Relaxed structures from a DFT study of Re on Co's site at the basal ⟨a⟩ edge dislocation in Co (P63/mmc)

They can include metastable forms and reference structures, such as a clean host or a free molecule. Learned potentials proposed many of the starting structures, and made any amorphous part.

The defect in the dipole's cell (Co743Re, net moment 1230.5 μB), relaxed in RPBE with the first 504 atoms held:
744
Lattice="39.1538 0 0 0.0682 24.4975 2.1788 0 0 8.7151" pbc="T T T"
Co 9.427 5.296 0.511
Co 12.111 5.293 0.528
Co 4.012 5.225 0.642
Co 6.728 5.303 0.561
Co 14.832 5.261 0.603
Co 38.115 0.956 0.746
Co 1.569 1.085 0.725
Co 4.181 1.202 0.7
Co 14.694 1.227 0.691
Co 6.795 1.272 0.68
Co 9.428 1.291 0.673
Co 12.07 1.279 0.676
Co 32.853 4.818 0.712
Co 35.397 4.888 0.71
Co 37.952 4.985 0.704
Co 1.378 5.101 0.686
Co 17.511 5.135 0.667
Co 35.516 0.841 0.763
Co 5.88 9.446 0.857
Co 10.704 9.447 0.927
Co 8.297 9.457 0.914
Co 13.114 9.45 0.887
Co 8.098 3.301 1.234
Co 10.758 3.294 1.22
Co 2.815 3.167 1.345
Co 16.056 3.208 1.316
Co 5.452 3.277 1.287
Co 13.414 3.287 1.257
Co 34.178 2.823 1.438
Co 36.756 2.914 1.421
Co 0.197 3.033 1.391
Co 26.546 6.84 1.409
Co 29.05 6.818 1.407
Co 31.555 6.834 1.409
Co 24.046 6.899 1.417
Co 34.058 6.886 1.416
Co 21.556 6.989 1.432
Co 36.555 6.968 1.428
Co 39.034 7.077 1.449
Co 26.615 10.937 1.364
Co 29.065 10.918 1.356
Co 31.516 10.929 1.363
Co 24.162 10.996 1.392
Co 33.972 10.98 1.388
Co 21.711 11.099 1.433
Co 36.426 11.074 1.426
Co 36.335 15.195 1.408
Co 19.091 7.109 1.463
Co 2.326 7.209 1.496
Co 16.668 7.256 1.538
Co 19.27 11.233 1.478
Co 38.873 11.199 1.466
Co 2.159 11.333 1.507
Co 16.831 11.371 1.524
Co 38.774 15.333 1.453
Co 2.073 15.455 1.482
Co 4.541 15.55 1.504
Co 7.018 15.61 1.521
Co 9.498 15.634 1.53
Co 11.977 15.621 1.527
Co 14.454 15.571 1.511
Co 4.726 7.351 1.606
Co 4.603 11.448 1.552
Co 7.053 11.51 1.598
Co 9.497 11.519 1.625
Co 11.937 11.513 1.614
Co 14.385 11.471 1.573
Co 7.105 7.394 1.748
Co 14.284 7.38 1.679
Co 9.499 7.357 1.81
Co 11.901 7.366 1.789
Co 8.084 5.301 2.708
Co 10.768 5.293 2.689
Co 13.466 5.29 2.739
Co 31.512 12.983 2.747
Co 2.685 5.163 2.847
Co 16.184 5.202 2.819
Co 5.364 5.279 2.782
Co 24.104 8.946 2.848
Co 26.58 8.887 2.831
Co 29.059 8.865 2.824
Co 31.539 8.88 2.83
Co 34.017 8.931 2.846
Co 33.962 13.03 2.791
Co 36.408 13.135 2.837
Co 36.248 17.255 2.838
Co 36.815 0.895 2.934
Co 0.264 1.021 2.915
Co 2.875 1.147 2.892
Co 5.487 1.244 2.867
Co 16.001 1.18 2.883
Co 8.109 1.286 2.854
Co 10.75 1.288 2.852
Co 13.384 1.26 2.861
Co 31.582 4.795 2.891
Co 34.124 4.849 2.89
Co 36.673 4.933 2.886
Co 0.084 5.042 2.875
Co 18.818 5.07 2.862
Co 21.639 9.041 2.872
Co 36.488 9.019 2.867
Co 38.945 9.135 2.894
Co 19.189 9.169 2.905
Co 2.234 9.27 2.934
Co 38.848 13.268 2.879
Co 2.138 13.397 2.919
Co 16.854 13.429 2.932
Co 38.682 17.392 2.898
Co 2 17.507 2.923
Co 4.494 17.596 2.936
Co 14.507 17.618 2.94
Co 6.996 17.656 2.944
Co 9.501 17.681 2.947
Co 12.005 17.668 2.946
Co 1.774 21.559 2.94
Co 4.356 21.657 2.92
Co 6.929 21.723 2.91
Co 12.077 21.736 2.91
Co 14.652 21.68 2.919
Co 9.502 21.751 2.907
Co 16.754 9.315 2.956
Co 4.665 9.403 2.997
Co 14.325 9.43 3.032
Co 4.591 13.5 2.958
Co 14.402 13.522 2.971
Co 7.047 13.562 2.987
Co 9.499 13.581 2.998
Co 11.949 13.57 2.994
Co 35.703 21.3 3.024
Co 38.328 21.434 2.974
Co 9.501 9.449 3.107
Co 7.091 9.462 3.068
Co 11.908 9.45 3.091
Co 6.774 3.299 3.437
Co 9.428 3.297 3.399
Co 12.088 3.293 3.412
Co 1.503 3.099 3.549
Co 4.133 3.23 3.496
Co 14.736 3.26 3.465
Co 27.841 10.923 3.537
Co 30.29 10.92 3.536
Co 35.466 2.864 3.609
Co 38.051 2.971 3.586
Co 27.798 6.824 3.586
Co 30.302 6.821 3.586
Co 22.799 6.94 3.602
Co 25.295 6.865 3.591
Co 32.807 6.855 3.591
Co 35.308 6.923 3.6
Co 20.319 7.046 3.622
Co 37.798 7.02 3.615
Co 1.109 7.141 3.646
Co 32.744 10.949 3.552
Co 22.936 11.042 3.591
Co 25.389 10.961 3.555
Co 35.2 11.022 3.585
Co 37.65 11.134 3.625
Co 20.49 11.164 3.634
Co 35.12 15.127 3.555
Co 37.553 15.265 3.612
Co 0.845 15.397 3.647
Co 3.142 19.59 3.646
Co 5.689 19.667 3.643
Co 8.231 19.712 3.642
Co 10.772 19.718 3.642
Co 13.314 19.685 3.644
Co 36.955 23.383 3.635
Co 0.411 23.512 3.613
Co 3.012 23.633 3.595
Co 5.606 23.722 3.579
Co 13.402 23.739 3.573
Co 8.2 23.768 3.565
Co 10.802 23.773 3.561
Co 17.873 7.18 3.671
Co 3.531 7.281 3.721
Co 0.939 11.266 3.665
Co 18.051 11.304 3.68
Co 3.38 11.396 3.708
Co 15.61 11.429 3.727
Co 3.305 15.506 3.672
Co 15.69 15.533 3.68
Co 5.779 15.585 3.692
Co 8.258 15.627 3.706
Co 10.738 15.632 3.709
Co 13.216 15.601 3.699
Co 37.147 19.369 3.677
Co 0.583 19.487 3.654
Co 15.473 7.331 3.782
Co 5.828 11.487 3.755
Co 8.277 11.519 3.794
Co 10.717 11.517 3.803
Co 13.16 11.499 3.775
Co 5.916 7.396 3.861
Co 13.095 7.382 3.925
Co 8.299 7.373 3.97
Co 10.701 7.354 3.988
Co 6.728 5.302 4.919
Co 9.427 5.296 4.868
Co 12.111 5.294 4.886
Co 32.736 12.999 4.946
Co 14.694 1.227 5.049
Co 6.795 1.272 5.037
Co 9.428 1.291 5.031
Co 12.07 1.279 5.034
Co 1.378 5.101 5.043
Co 17.511 5.135 5.024
Co 4.011 5.226 4.999
Co 14.831 5.261 4.96
Co 25.342 8.911 5.017
Co 27.82 8.871 5.004
Co 30.299 8.868 5.004
Co 32.779 8.901 5.016
Co 22.87 8.989 5.038
Co 35.254 8.971 5.035
Co 35.186 13.076 4.993
Co 37.628 13.2 5.037
Co 35.048 17.182 4.961
Co 35.516 0.841 5.121
Co 38.115 0.956 5.104
Co 1.569 1.085 5.083
Co 4.181 1.202 5.058
Co 32.853 4.818 5.07
Co 35.397 4.888 5.068
Co 37.952 4.985 5.061
Co 20.412 9.102 5.065
Co 37.719 9.074 5.058
Co 1.014 9.201 5.09
Co 17.97 9.241 5.106
Co 3.45 9.34 5.14
Co 0.915 13.334 5.078
Co 18.077 13.368 5.088
Co 3.363 13.453 5.117
Co 15.628 13.481 5.131
Co 37.459 17.326 5.054
Co 0.76 17.452 5.092
Co 3.245 17.555 5.109
Co 5.744 17.63 5.119
Co 13.257 17.647 5.123
Co 15.755 17.58 5.113
Co 8.248 17.673 5.125
Co 10.753 17.679 5.126
Co 0.477 21.499 5.134
Co 3.067 21.612 5.108
Co 5.642 21.695 5.093
Co 8.215 21.742 5.087
Co 10.789 21.749 5.087
Co 13.364 21.713 5.092
Co 5.88 9.446 5.214
Co 15.539 9.382 5.171
Co 13.114 9.45 5.245
Co 5.819 13.536 5.153
Co 8.274 13.576 5.174
Co 10.724 13.579 5.176
Co 13.175 13.552 5.164
Co 37.018 21.367 5.176
Co 10.704 9.447 5.285
Co 8.297 9.457 5.272
Co 5.452 3.278 5.645
Co 8.099 3.301 5.591
Co 10.759 3.294 5.577
Co 13.414 3.287 5.615
Co 0.197 3.033 5.748
Co 2.815 3.167 5.703
Co 16.056 3.208 5.674
Co 26.615 10.937 5.722
Co 29.065 10.918 5.714
Co 31.516 10.929 5.72
Co 24.162 10.996 5.749
Co 33.972 10.98 5.746
Co 33.904 15.072 5.696
Co 6.902 23.75 5.75
Co 9.5 23.775 5.739
Co 12.103 23.761 5.744
Co 34.178 2.823 5.795
Co 36.756 2.914 5.778
Co 26.546 6.84 5.767
Co 29.05 6.818 5.765
Co 31.555 6.834 5.767
Co 24.046 6.899 5.774
Co 34.058 6.886 5.774
Co 21.556 6.989 5.789
Co 36.555 6.968 5.786
Co 19.091 7.109 5.82
Co 39.034 7.077 5.806
Co 21.711 11.099 5.791
Co 36.426 11.074 5.784
Co 19.27 11.233 5.835
Co 38.873 11.199 5.823
Co 36.335 15.195 5.766
Co 38.774 15.333 5.81
Co 2.073 15.455 5.839
Co 38.447 19.429 5.842
Co 1.865 19.542 5.828
Co 4.416 19.633 5.823
Co 6.96 19.694 5.821
Co 9.501 19.72 5.82
Co 12.043 19.706 5.822
Co 14.587 19.655 5.824
Co 35.649 23.324 5.827
Co 38.261 23.447 5.803
Co 1.712 23.575 5.783
Co 4.309 23.683 5.766
Co 14.7 23.706 5.76
Co 2.326 7.209 5.854
Co 16.668 7.256 5.895
Co 2.159 11.333 5.865
Co 4.603 11.448 5.91
Co 16.831 11.371 5.882
Co 14.385 11.471 5.93
Co 4.541 15.55 5.861
Co 7.018 15.61 5.879
Co 9.498 15.634 5.888
Co 11.977 15.621 5.884
Co 14.454 15.571 5.869
Co 35.831 19.305 5.878
Co 4.726 7.352 5.964
Co 14.284 7.38 6.036
Co 7.053 11.51 5.956
Co 9.497 11.519 5.982
Co 11.937 11.513 5.972
Co 7.105 7.393 6.106
Co 11.901 7.366 6.147
Co 9.498 7.357 6.167
Co 10.768 5.293 7.047
Co 5.364 5.28 7.14
Co 8.084 5.301 7.065
Co 13.467 5.29 7.097
Co 31.512 12.983 7.104
Co 33.962 13.03 7.148
Co 2.875 1.147 7.249
Co 5.487 1.244 7.225
Co 16.001 1.18 7.24
Co 8.109 1.286 7.211
Co 10.75 1.288 7.21
Co 13.385 1.26 7.218
Co 31.582 4.795 7.249
Co 34.124 4.849 7.248
Co 36.673 4.933 7.244
Co 0.084 5.042 7.233
Co 18.818 5.07 7.22
Co 2.685 5.163 7.205
Co 16.184 5.202 7.176
Co 24.104 8.946 7.205
Co 26.58 8.887 7.188
Co 29.059 8.865 7.181
Co 31.539 8.88 7.188
Co 34.017 8.931 7.204
Co 21.639 9.041 7.229
Co 36.488 9.019 7.225
Co 36.408 13.135 7.194
Co 38.848 13.268 7.237
Co 36.248 17.255 7.195
Co 36.815 0.895 7.292
Co 0.264 1.021 7.273
Co 38.945 9.135 7.252
Co 19.189 9.169 7.262
Co 2.234 9.27 7.291
Co 16.754 9.314 7.314
Co 2.138 13.397 7.276
Co 16.854 13.429 7.289
Co 4.591 13.5 7.315
Co 14.402 13.522 7.328
Co 7.047 13.562 7.345
Co 38.682 17.392 7.256
Co 2 17.507 7.28
Co 4.494 17.596 7.293
Co 14.507 17.618 7.297
Co 6.996 17.656 7.302
Co 9.501 17.681 7.305
Co 12.005 17.668 7.304
Co 38.328 21.434 7.332
Co 1.774 21.558 7.298
Co 4.356 21.658 7.278
Co 6.929 21.723 7.268
Co 12.077 21.736 7.267
Co 14.652 21.68 7.276
Co 9.502 21.751 7.265
Co 4.665 9.403 7.354
Co 14.325 9.43 7.389
Co 7.091 9.461 7.426
Co 11.908 9.45 7.449
Co 9.499 13.581 7.356
Co 11.949 13.57 7.351
Co 35.703 21.3 7.382
Co 9.501 9.449 7.464
Co 6.773 3.299 7.794
Co 9.428 3.296 7.756
Co 12.088 3.293 7.769
Co 14.736 3.26 7.823
Co 38.051 2.971 7.944
Co 1.503 3.099 7.906
Co 4.133 3.23 7.853
Co 27.798 6.824 7.944
Co 30.302 6.821 7.944
Co 25.295 6.865 7.948
Co 32.807 6.855 7.948
Co 27.841 10.923 7.894
Co 30.29 10.92 7.894
Co 32.744 10.949 7.909
Co 22.936 11.042 7.948
Co 25.389 10.961 7.912
Co 35.2 11.022 7.943
Co 35.12 15.127 7.912
Co 5.605 23.722 7.937
Co 13.402 23.739 7.93
Co 8.2 23.768 7.922
Co 10.802 23.773 7.919
Co 35.466 2.864 7.967
Co 22.799 6.94 7.959
Co 35.308 6.923 7.958
Co 20.319 7.046 7.98
Co 37.798 7.02 7.973
Co 1.109 7.141 8.003
Co 17.873 7.18 8.028
Co 37.65 11.134 7.982
Co 20.49 11.164 7.992
Co 0.939 11.266 8.022
Co 18.051 11.304 8.037
Co 37.553 15.265 7.969
Co 0.845 15.397 8.005
Co 3.305 15.506 8.03
Co 15.69 15.532 8.037
Co 5.779 15.585 8.049
Co 37.147 19.368 8.035
Co 0.583 19.487 8.012
Co 3.142 19.59 8.003
Co 5.689 19.667 8
Co 8.231 19.712 7.999
Co 10.772 19.718 8
Co 13.314 19.685 8.001
Co 36.955 23.383 7.993
Co 0.411 23.512 7.971
Co 3.012 23.633 7.953
Co 3.531 7.281 8.078
Co 15.473 7.33 8.139
Co 3.38 11.396 8.066
Co 15.61 11.429 8.085
Co 5.828 11.487 8.112
Co 13.16 11.5 8.132
Co 8.258 15.627 8.063
Co 10.738 15.632 8.067
Co 13.216 15.601 8.056
Co 5.916 7.397 8.218
Co 8.276 11.519 8.152
Co 10.717 11.517 8.16
Co 8.298 7.372 8.327
Co 10.701 7.354 8.346
Co 13.095 7.382 8.282
Co 32.736 12.999 9.303
Co 35.186 13.076 9.35
Co 35.048 17.182 9.318
Co 25.342 8.911 9.374
Co 27.82 8.871 9.362
Co 30.299 8.868 9.361
Co 32.779 8.901 9.373
Co 22.87 8.989 9.395
Co 35.254 8.971 9.392
Co 20.412 9.102 9.423
Co 37.719 9.074 9.416
Co 1.014 9.201 9.448
Co 37.628 13.2 9.395
Co 0.915 13.334 9.435
Co 18.077 13.368 9.446
Co 37.459 17.326 9.411
Co 0.76 17.452 9.449
Co 5.642 21.695 9.45
Co 8.215 21.742 9.444
Co 10.789 21.749 9.444
Co 13.364 21.713 9.449
Co 17.97 9.241 9.464
Co 3.45 9.34 9.498
Co 15.539 9.382 9.529
Co 3.363 13.453 9.475
Co 5.819 13.536 9.511
Co 15.628 13.481 9.489
Co 8.274 13.576 9.531
Co 10.724 13.579 9.534
Co 13.175 13.551 9.521
Co 3.245 17.555 9.466
Co 5.744 17.63 9.477
Co 13.257 17.647 9.48
Co 15.755 17.58 9.471
Co 8.248 17.673 9.482
Co 10.753 17.679 9.484
Co 37.018 21.367 9.533
Co 0.477 21.499 9.492
Co 3.066 21.612 9.465
Co 33.904 15.072 10.053
Co 1.712 23.575 10.14
Co 4.309 23.683 10.124
Co 6.902 23.75 10.108
Co 14.7 23.706 10.117
Co 9.5 23.776 10.097
Co 12.103 23.761 10.102
Co 35.831 19.305 10.236
Co 38.447 19.429 10.2
Co 1.865 19.542 10.185
Co 4.416 19.632 10.18
Co 6.96 19.694 10.178
Co 9.501 19.72 10.178
Co 12.043 19.706 10.179
Co 14.587 19.655 10.181
Co 35.649 23.324 10.184
Co 38.261 23.447 10.16
Co 19.922 0.989 0.742
Co 17.308 1.121 0.717
Co 25.227 4.829 0.71
Co 27.77 4.786 0.712
Co 30.311 4.783 0.713
Co 22.678 4.906 0.705
Co 20.112 5.01 0.694
Co 27.729 0.742 0.787
Co 30.328 0.728 0.793
Co 25.126 0.772 0.778
Co 32.924 0.762 0.78
Co 22.524 0.872 0.757
Co 24.245 15.086 1.343
Co 23.88 2.839 1.433
Co 26.457 2.774 1.444
Co 29.033 2.751 1.449
Co 31.606 2.766 1.446
Co 21.294 2.941 1.41
Co 18.687 3.07 1.37
Co 21.818 15.225 1.413
Co 19.378 15.365 1.459
Co 16.924 15.484 1.489
Co 29.079 17.143 2.542
Co 26.681 17.115 2.583
Co 31.478 17.118 2.581
Co 26.629 12.987 2.748
Co 29.071 12.98 2.729
Co 24.304 17.133 2.717
Co 33.857 17.119 2.709
Co 24.179 13.045 2.794
Co 21.736 13.161 2.841
Co 21.912 17.283 2.843
Co 21.227 0.924 2.93
Co 18.615 1.056 2.909
Co 26.499 4.803 2.89
Co 29.041 4.78 2.892
Co 23.953 4.864 2.887
Co 21.398 4.956 2.88
Co 19.298 13.301 2.887
Co 19.476 17.422 2.902
Co 17.001 17.534 2.927
Co 17.23 21.589 2.937
Co 29.026 0.726 2.973
Co 31.627 0.739 2.966
Co 23.827 0.822 2.954
Co 26.424 0.757 2.972
Co 34.22 0.796 2.95
Co 22.44 21.328 3.011
Co 19.829 21.467 2.97
Re 25.105 21.235 3.076
Co 27.769 21.205 3.112
Co 30.413 21.201 3.125
Co 33.066 21.208 3.082
Co 27.872 15.046 3.433
Co 30.279 15.046 3.432
Co 17.374 3.14 3.524
Co 25.459 15.049 3.484
Co 32.691 15.042 3.48
Co 25.168 2.803 3.619
Co 27.746 2.758 3.626
Co 30.32 2.752 3.627
Co 32.892 2.789 3.622
Co 22.588 2.886 3.601
Co 19.993 3.002 3.571
Co 23.031 15.147 3.56
Co 20.599 15.295 3.617
Co 15.861 19.615 3.647
Co 21.21 23.415 3.631
Co 18.598 23.546 3.608
Co 15.997 23.663 3.589
Co 18.153 15.428 3.654
Co 23.633 19.249 3.724
Co 34.49 19.244 3.731
Co 21.004 19.397 3.675
Co 18.418 19.518 3.654
Co 29.088 23.212 3.683
Co 31.726 23.218 3.678
Co 23.808 23.313 3.672
Co 26.474 23.251 3.695
Co 34.343 23.275 3.661
Co 26.42 19.181 3.823
Co 29.077 19.202 3.846
Co 31.767 19.198 3.809
Co 27.881 17.13 4.732
Co 30.282 17.135 4.73
Co 25.491 17.102 4.82
Co 32.669 17.102 4.814
Co 25.404 13.009 4.949
Co 27.851 12.98 4.912
Co 30.29 12.979 4.912
Co 22.956 13.097 4.996
Co 20.517 13.229 5.043
Co 23.112 17.194 4.973
Co 25.125 0.772 5.14
Co 32.923 0.762 5.137
Co 22.527 0.866 5.12
Co 19.922 0.989 5.099
Co 17.308 1.121 5.075
Co 25.227 4.83 5.068
Co 27.77 4.786 5.07
Co 30.311 4.783 5.071
Co 22.678 4.905 5.063
Co 20.112 5.01 5.052
Co 20.699 17.355 5.057
Co 18.241 17.482 5.095
Co 18.528 21.531 5.129
Co 15.94 21.638 5.105
Co 27.725 0.733 5.152
Co 30.327 0.727 5.151
Co 34.384 21.243 5.231
Co 23.758 21.265 5.245
Co 21.135 21.397 5.171
Co 26.439 21.209 5.3
Co 29.087 21.204 5.307
Co 31.741 21.199 5.286
Co 26.668 15.041 5.631
Co 29.076 15.048 5.605
Co 31.483 15.039 5.63
Co 18.687 3.069 5.728
Co 24.246 15.087 5.701
Co 29.033 2.749 5.806
Co 23.881 2.838 5.789
Co 26.456 2.774 5.801
Co 31.606 2.766 5.804
Co 21.294 2.94 5.767
Co 21.814 15.219 5.772
Co 19.377 15.364 5.816
Co 16.923 15.484 5.846
Co 19.705 19.459 5.84
Co 17.136 19.569 5.829
Co 33.037 23.24 5.85
Co 25.136 23.255 5.843
Co 22.513 23.351 5.829
Co 19.901 23.481 5.797
Co 17.296 23.609 5.777
Co 25.018 19.222 5.931
Co 22.317 19.328 5.871
Co 27.774 23.217 5.867
Co 30.411 23.211 5.86
Co 27.743 19.201 6.013
Co 30.422 19.2 6.014
Co 33.13 19.204 5.952
Co 26.687 17.113 6.939
Co 29.082 17.144 6.9
Co 31.479 17.116 6.939
Co 26.63 12.988 7.106
Co 29.071 12.979 7.086
Co 24.309 17.144 7.075
Co 33.858 17.12 7.067
Co 26.498 4.803 7.248
Co 29.041 4.779 7.249
Co 23.953 4.863 7.244
Co 21.398 4.955 7.238
Co 24.178 13.045 7.151
Co 21.736 13.161 7.199
Co 19.298 13.3 7.245
Co 21.912 17.282 7.202
Co 29.027 0.722 7.331
Co 31.626 0.739 7.324
Co 23.825 0.818 7.306
Co 26.426 0.751 7.322
Co 34.219 0.796 7.308
Co 21.225 0.921 7.289
Co 18.616 1.056 7.267
Co 19.475 17.422 7.259
Co 17.001 17.534 7.284
Co 19.827 21.467 7.327
Co 17.231 21.588 7.295
Co 25.097 21.223 7.427
Co 33.064 21.208 7.439
Co 22.442 21.327 7.377
Co 27.765 21.201 7.474
Co 30.416 21.2 7.482
Co 25.459 15.048 7.838
Co 27.873 15.047 7.791
Co 30.279 15.046 7.79
Co 32.691 15.042 7.838
Co 19.995 3.001 7.928
Co 17.374 3.14 7.881
Co 23.033 15.153 7.917
Co 15.997 23.662 7.947
Co 25.169 2.8 7.975
Co 27.744 2.757 7.982
Co 30.318 2.751 7.984
Co 32.892 2.789 7.979
Co 22.589 2.886 7.958
Co 20.599 15.295 7.976
Co 18.153 15.427 8.011
Co 21.003 19.396 8.03
Co 18.417 19.517 8.012
Co 15.86 19.615 8.005
Co 26.45 23.225 8.032
Co 29.088 23.208 8.042
Co 31.726 23.219 8.035
Co 23.825 23.293 8.013
Co 34.343 23.275 8.018
Co 21.208 23.414 7.99
Co 18.598 23.546 7.966
Co 34.491 19.244 8.089
Co 23.652 19.268 8.074
Co 26.373 19.193 8.154
Co 29.079 19.203 8.202
Co 31.768 19.196 8.168
Co 27.882 17.138 9.089
Co 30.283 17.135 9.088
Co 25.5 17.089 9.176
Co 32.669 17.1 9.172
Co 25.404 13.01 9.306
Co 27.851 12.98 9.27
Co 30.291 12.979 9.27
Co 23.117 17.211 9.324
Co 22.956 13.097 9.354
Co 20.518 13.231 9.401
Co 20.7 17.356 9.416
Co 18.242 17.482 9.453
Co 21.136 21.398 9.527
Co 18.527 21.531 9.488
Co 15.94 21.639 9.462
Co 26.435 21.2 9.603
Co 31.741 21.197 9.645
Co 34.384 21.242 9.589
Co 23.765 21.262 9.558
Co 29.084 21.204 9.664
Co 26.67 15.039 9.99
Co 31.483 15.039 9.988
Co 29.076 15.051 9.961
Co 17.296 23.608 10.135
Co 22.317 19.335 10.227
Co 19.706 19.459 10.199
Co 17.137 19.57 10.186
Co 27.759 23.21 10.221
Co 30.408 23.209 10.219
Co 33.036 23.24 10.207
Co 22.523 23.345 10.182
Co 25.138 23.257 10.198
Co 19.902 23.48 10.156
Co 25.009 19.2 10.285
Co 33.129 19.204 10.31
Co 27.725 19.206 10.367
Co 30.417 19.201 10.371
